Relaxed structures: Fe7InN2

Biaxial strain was applied to Fe7InN2 in the (001) plane. Positive strain is tensile. The atoms and the rest of the lattice relaxed, so that the only stress is the imposed one.

Fe7InN2 (Fm-3m), -0.75% biaxial strain in the (001) plane, spin-polarized, relaxed in PBEsol:
{"group": "I4/mmm", "cell": {"a": 5.279, "c": 7.537}, "sites": [["Fe", "2a", 0, 0, 0], ["Fe", "4c", 0, 0.5, 0], ["Fe", "8f", 0.25, 0.25, 0.25], ["In", "2b", 0, 0, 0.5], ["N", "4d", 0, 0.5, 0.25]]}

Fe7InN2 (Fm-3m), -0.75% biaxial strain in the (001) plane, spin-polarized, relaxed in HSE06 (doubtful):
{"group": "I4/mmm", "cell": {"a": 5.46, "c": 7.823}, "sites": [["Fe", "2a", 0, 0, 0], ["Fe", "4c", 0, 0.5, 0], ["Fe", "8f", 0.25, 0.25, 0.25], ["In", "2b", 0, 0, 0.5], ["N", "4d", 0, 0.5, 0.25]]}

Fe7InN2 (Fm-3m), +0.75% biaxial strain in the (001) plane, spin-polarized, relaxed in PBEsol:
{"group": "I4/mmm", "cell": {"a": 5.358, "c": 7.489}, "sites": [["Fe", "2a", 0, 0, 0], ["Fe", "4c", 0, 0.5, 0], ["Fe", "8f", 0.25, 0.25, 0.25], ["In", "2b", 0, 0, 0.5], ["N", "4d", 0, 0.5, 0.25]]}

Fe7InN2 (Fm-3m), +0.75% biaxial strain in the (001) plane, spin-polarized, relaxed in HSE06 (doubtful):
{"group": "I4/mmm", "cell": {"a": 5.542, "c": 7.757}, "sites": [["Fe", "2a", 0, 0, 0], ["Fe", "4c", 0, 0.5, 0], ["Fe", "8f", 0.25, 0.25, 0.25], ["In", "2b", 0, 0, 0.5], ["N", "4d", 0, 0.5, 0.25]]}

Fe7InN2 (Fm-3m), +1.5% biaxial strain in the (001) plane, spin-polarized, relaxed in PBEsol:
{"group": "I4/mmm", "cell": {"a": 5.398, "c": 7.452}, "sites": [["Fe", "2a", 0, 0, 0], ["Fe", "4c", 0, 0.5, 0], ["Fe", "8f", 0.25, 0.25, 0.25], ["In", "2b", 0, 0, 0.5], ["N", "4d", 0, 0.5, 0.25]]}

Fe7InN2 (Fm-3m), +1.5% biaxial strain in the (001) plane, spin-polarized, relaxed in HSE06 (doubtful):
{"group": "I4/mmm", "cell": {"a": 5.583, "c": 7.726}, "sites": [["Fe", "2a", 0, 0, 0], ["Fe", "4c", 0, 0.5, 0], ["Fe", "8f", 0.25, 0.25, 0.25], ["In", "2b", 0, 0, 0.5], ["N", "4d", 0, 0.5, 0.25]]}

Fe7InN2 (Fm-3m), +1.5% biaxial strain in the (001) plane, other dimensions held, spin-polarized, relaxed in PBEsol:
{"group": "I4/mmm", "cell": {"a": 5.398, "c": 7.521}, "sites": [["Fe", "2a", 0, 0, 0], ["Fe", "4c", 0, 0.5, 0], ["Fe", "8f", 0.25, 0.25, 0.25], ["In", "2b", 0, 0, 0.5], ["N", "4d", 0, 0.5, 0.25]]}

Fe7InN2 (Fm-3m), +1.5% biaxial strain in the (001) plane, other dimensions held, spin-polarized, relaxed in HSE06 (doubtful):
{"group": "I4/mmm", "cell": {"a": 5.583, "c": 7.78}, "sites": [["Fe", "2a", 0, 0, 0], ["Fe", "4c", 0, 0.5, 0], ["Fe", "8f", 0.25, 0.25, 0.25], ["In", "2b", 0, 0, 0.5], ["N", "4d", 0, 0.5, 0.25]]}
